Relaxed structures: P-3m1 CaCd2As2(10-11) on Pnma SrH2(011)

3 cells of CaCd2As2(10-11) on 2 of SrH2(011), with [01-1-1] along [11-1]; the film is strained by +1.6% and −4.2% in the plane and +1.2% along its normal. The learned potential PET-MAD placed the film on the substrate, for up to three pairs of terminations. DFT then relaxed up to 6 Å on each side of the interface, with the rest of the substrate held and the rest of the film rigid, and the same atoms of each slab alone.

The interface (42 As, 21 Ca, 42 Cd, 96 H and 48 Sr atoms), relaxed in r2SCAN+rVV10:
249
Lattice="6.319 8.2324 0 -6.319 8.2324 0 0 0 56" pbc="T T F"
H -0.483 2.385 6.671
H -2.681 6.491 6.678
H 3.638 6.491 6.678
H -0.483 10.617 6.671
H 0.97 4.77 7.182
H -4.126 8.886 7.185
H 2.193 8.886 7.185
H 0.97 13.002 7.182
Sr -1.437 4.569 7.399
Sr -1.719 8.684 7.399
Sr 4.6 8.684 7.399
Sr -1.436 12.801 7.399
Sr 1.482 2.668 8.255
Sr -4.639 6.785 8.256
Sr 1.68 6.785 8.256
Sr 1.482 10.9 8.255
H -0.718 6.673 8.377
H -2.439 10.786 8.38
H 3.88 10.786 8.38
H -0.718 14.905 8.377
H 0.037 0.945 9.342
H -3.196 5.06 9.336
H 3.123 5.06 9.336
H 0.037 9.178 9.342
H -0.221 4.12 9.761
H -2.941 8.236 9.768
H 3.378 8.236 9.768
H -0.221 12.352 9.761
H 0.97 6.633 10.6
H -4.129 10.75 10.6
H 2.19 10.75 10.6
H 0.97 14.866 10.6
Sr -1.701 2.261 10.725
Sr -1.459 6.378 10.725
Sr 4.86 6.378 10.725
Sr -1.701 10.493 10.725
Sr 1.646 4.605 11.68
Sr -4.806 8.721 11.68
Sr 1.513 8.721 11.68
Sr 1.646 12.837 11.68
H -2.239 4.337 11.821
H -0.921 8.454 11.821
H 5.398 8.454 11.821
H -2.239 12.57 11.821
H 0.169 2.73 12.666
H -3.328 6.846 12.666
H 2.991 6.846 12.666
H 0.169 10.962 12.666
H -0.169 5.919 13.153
H -2.991 10.036 13.153
H 3.328 10.036 13.153
H -0.169 14.152 13.153
H 2.239 4.312 13.998
H -5.398 8.428 13.998
H 0.921 8.428 13.998
H 2.239 12.544 13.998
Sr -1.646 4.045 14.139
Sr -1.513 8.161 14.139
Sr 4.806 8.161 14.139
Sr -1.646 12.277 14.139
Sr 1.513 2.272 15.071
Sr -4.673 6.388 15.071
Sr 1.646 6.388 15.071
Sr 1.513 10.504 15.071
H -0.921 2.004 15.212
H -2.239 6.12 15.212
H 4.08 6.12 15.212
H -0.921 10.237 15.212
H 0.169 4.513 16.057
H -3.328 8.629 16.057
H 2.991 8.629 16.057
H 0.169 12.745 16.057
H -0.169 7.702 16.544
H -2.991 11.819 16.544
H 3.328 11.819 16.544
H -0.169 15.935 16.544
H 0.921 1.979 17.39
H -4.08 6.095 17.39
H 2.239 6.095 17.39
H 0.921 10.211 17.39
Sr -1.646 5.828 17.53
Sr -1.513 9.944 17.53
Sr 4.806 9.944 17.53
Sr -1.646 14.06 17.53
Sr 1.513 4.055 18.462
Sr -4.673 8.171 18.462
Sr 1.646 8.171 18.462
Sr 1.513 12.287 18.462
H -0.921 3.787 18.603
H -2.239 7.904 18.603
H 4.08 7.904 18.603
H -0.921 12.02 18.603
H 0.169 6.296 19.448
H -3.328 10.412 19.448
H 2.991 10.412 19.448
H 0.169 14.529 19.448
H -0.169 1.253 19.936
H -2.991 5.369 19.936
H 3.328 5.369 19.936
H -0.169 9.486 19.936
H 0.915 3.773 20.777
H -4.089 7.895 20.772
H 2.257 7.883 20.813
H 0.93 12.006 20.778
Sr -1.506 3.522 20.898
Sr -1.651 7.631 20.902
Sr 4.677 7.625 20.903
Sr -1.514 11.782 20.928
Sr 1.487 14.098 21.832
Sr 1.504 5.854 21.878
H -2.222 9.729 21.935
H 4.073 9.711 21.945
Sr -4.656 9.957 21.861
Sr 1.653 9.973 21.876
H -0.913 5.602 21.959
H -0.982 13.849 22.07
H 2.909 3.99 22.787
H 0.199 8.101 22.837
H -6.189 8.085 22.854
H 3.018 12.194 22.883
H -2.989 7.148 23.24
H -0.194 3.1 23.258
H -0.093 11.357 23.27
H 3.398 7.245 23.541
H 0.921 13.903 24.069
H 0.842 5.598 24.226
Sr 4.713 9.427 24.195
Sr -1.56 9.505 24.203
H -3.91 9.594 24.198
Sr -1.521 5.35 24.253
H 2.284 9.687 24.298
Sr -1.556 13.57 24.469
Sr 1.662 3.479 25.14
H -2.32 11.515 25.087
Sr 1.688 11.953 25.198
H -1.07 7.439 25.385
Sr -4.635 7.555 25.352
Sr 1.378 7.677 25.422
H -2.211 3.112 25.482
H 0.332 1.338 25.587
H 0.262 9.976 25.782
H -3.151 5.651 26.009
H 2.614 5.678 26.105
H 0.146 13.912 26.229
Cd 4.324 10.664 27.319
Cd -0.001 10.201 27.613
As 4.204 8.007 27.902
As 0.074 3.9 27.96
As -2.077 11.747 28.085
Ca -2.179 5.803 28.227
Cd -4.311 10.414 28.185
As 2.084 11.782 28.257
Ca 2.313 5.732 28.437
Ca -0.025 13.887 28.431
As -4.245 7.848 28.638
As 0.117 7.727 28.674
Cd -0.251 0.787 29.442
Cd 2.27 9.197 29.428
Cd -1.992 9.088 29.543
Cd 0.01 3.993 30.635
Cd -2.063 12.08 30.734
Cd 2.135 12.181 30.834
As -2.075 5.434 31.45
As 2.17 5.391 31.464
As -0.012 13.67 31.464
Ca -4.196 7.529 31.759
Ca 0.071 7.509 31.753
Ca 4.216 7.524 31.921
As 0.009 1.467 32.01
As 2.149 9.642 32.121
As -2.069 9.625 32.167
Cd -2.076 2.903 32.829
Cd 2.137 2.903 32.829
Cd 0.03 11.135 32.829
Cd -2.075 5.778 34.107
Cd 2.138 5.778 34.107
Cd 0.031 14.011 34.107
As -4.18 7.224 34.84
As 0.032 7.224 34.84
As 4.245 7.224 34.84
Ca 0.031 1.134 35.17
Ca -2.075 9.366 35.17
Ca 2.137 9.366 35.17
As -2.075 3.274 35.503
As 2.137 3.274 35.503
As 0.031 11.507 35.503
Cd 0.03 4.72 36.232
Cd -2.076 12.953 36.232
Cd 2.137 12.953 36.232
Cd -4.181 7.596 37.51
Cd 0.032 7.596 37.51
Cd 4.244 7.596 37.51
As 0.032 0.809 38.242
As -2.074 9.042 38.242
As 2.139 9.042 38.242
Ca -2.075 2.951 38.573
Ca 2.137 2.951 38.573
Ca 0.031 11.184 38.573
As 0.031 5.092 38.906
As -2.075 13.324 38.906
As 2.137 13.324 38.906
Cd -2.076 6.538 39.635
Cd 2.136 6.538 39.635
Cd 0.03 14.77 39.635
Cd 0.031 1.181 40.913
Cd -2.075 9.414 40.913
Cd 2.138 9.413 40.913
As -4.18 10.859 41.645
As 0.032 10.859 41.645
As 4.245 10.859 41.645
Ca 0.031 4.769 41.976
Ca -2.075 13.001 41.976
Ca 2.137 13.001 41.976
As -2.075 6.909 42.309
As 2.137 6.909 42.309
As 0.031 15.141 42.309
Cd -4.183 8.355 43.038
Cd 0.03 8.355 43.038
Cd 4.243 8.355 43.038
Cd -2.075 2.999 44.316
Cd 2.138 2.999 44.316
Cd 0.031 11.231 44.316
As 0.031 4.467 44.988
As -2.076 12.699 44.988
As 2.137 12.699 44.988
Ca -2.077 6.623 45.365
Ca 2.135 6.623 45.365
Ca 0.029 14.856 45.365
As -4.181 8.762 45.687
As 0.031 8.762 45.687
As 4.244 8.762 45.687
Cd 0.032 2.011 46.494
Cd -2.074 10.243 46.494
Cd 2.138 10.243 46.494
Cd 0.03 5.048 47.563
Cd -2.076 13.28 47.563
Cd 2.137 13.28 47.563
As -2.077 6.307 48.568
As 2.135 6.307 48.568
As 0.029 14.539 48.568
Ca -4.184 8.414 48.66
Ca 0.029 8.414 48.66
Ca 4.241 8.414 48.66
As 0.031 2.241 49.173
As -2.075 10.473 49.173
As 2.137 10.473 49.173
Cd -2.074 3.764 49.344
Cd 2.138 3.764 49.344
Cd 0.032 11.996 49.344

The strained slab of P-3m1 CaCd2As2(10-11) alone (42 As, 21 Ca and 42 Cd atoms), relaxed in r2SCAN+rVV10:
105
Lattice="6.319 8.2324 0 -6.319 8.2324 0 0 0 34.56" pbc="T T F"
Cd -4.18 10.381 6.507
Cd 0.036 10.381 6.502
Cd 4.255 10.381 6.506
As 0.037 3.684 6.66
As -2.071 11.911 6.665
As 2.145 11.909 6.666
Ca -2.069 5.733 7.204
Ca 2.143 5.734 7.204
Ca 0.037 13.962 7.203
As -4.175 7.841 7.264
As 0.037 7.843 7.266
As 4.249 7.842 7.265
Cd 0.037 0.846 8.284
Cd -2.069 9.095 8.279
Cd 2.143 9.098 8.277
Cd 0.038 3.866 9.353
Cd -2.068 12.104 9.357
Cd 2.145 12.105 9.358
As -2.066 5.367 10.162
As 2.144 5.367 10.162
As 0.038 13.601 10.162
Ca -4.172 7.503 10.496
Ca 0.038 7.505 10.494
Ca 4.248 7.503 10.496
As 0.039 1.423 10.863
As -2.068 9.655 10.863
As 2.145 9.655 10.863
Cd -2.068 2.903 11.543
Cd 2.145 2.903 11.543
Cd 0.039 11.135 11.543
Cd -2.066 5.778 12.82
Cd 2.146 5.778 12.82
Cd 0.04 14.011 12.82
As -4.172 7.224 13.553
As 0.041 7.224 13.553
As 4.253 7.224 13.553
Ca 0.04 1.134 13.883
Ca -2.067 9.366 13.883
Ca 2.146 9.366 13.883
As -2.067 3.274 14.217
As 2.146 3.274 14.217
As 0.039 11.506 14.217
Cd 0.039 4.72 14.945
Cd -2.068 12.953 14.945
Cd 2.145 12.953 14.945
Cd -4.173 7.596 16.223
Cd 0.04 7.596 16.223
Cd 4.253 7.596 16.223
As 0.041 0.809 16.956
As -2.066 9.041 16.956
As 2.147 9.041 16.956
Ca -2.067 2.951 17.286
Ca 2.146 2.951 17.286
Ca 0.04 11.184 17.286
As 0.039 5.091 17.619
As -2.067 13.324 17.619
As 2.146 13.324 17.619
Cd -2.068 6.538 18.348
Cd 2.145 6.538 18.348
Cd 0.039 14.77 18.348
Cd 0.04 1.181 19.626
Cd -2.066 9.413 19.626
Cd 2.146 9.413 19.626
As -4.172 10.859 20.358
As 0.041 10.859 20.358
As 4.253 10.859 20.358
Ca 0.039 4.769 20.689
Ca -2.067 13.001 20.689
Ca 2.146 13.001 20.689
As -2.067 6.909 21.022
As 2.146 6.909 21.022
As 0.039 15.141 21.022
Cd -4.174 8.355 21.751
Cd 0.039 8.355 21.751
Cd 4.251 8.355 21.751
Cd -2.066 2.998 23.029
Cd 2.146 2.998 23.029
Cd 0.04 11.231 23.029
As 0.039 4.467 23.701
As -2.067 12.699 23.701
As 2.146 12.699 23.701
Ca -2.069 6.623 24.079
Ca 2.144 6.623 24.079
Ca 0.037 14.856 24.079
As -4.173 8.762 24.4
As 0.04 8.762 24.4
As 4.252 8.762 24.4
Cd 0.04 2.011 25.207
Cd -2.066 10.243 25.207
Cd 2.147 10.243 25.207
Cd 0.039 5.048 26.276
Cd -2.068 13.28 26.276
Cd 2.145 13.28 26.276
As -2.069 6.306 27.282
As 2.144 6.306 27.282
As 0.038 14.539 27.282
Ca -4.176 8.414 27.373
Ca 0.037 8.414 27.373
Ca 4.25 8.414 27.373
As 0.039 2.24 27.886
As -2.067 10.473 27.886
As 2.146 10.473 27.886
Cd -2.066 3.764 28.057
Cd 2.147 3.764 28.057
Cd 0.04 11.996 28.057
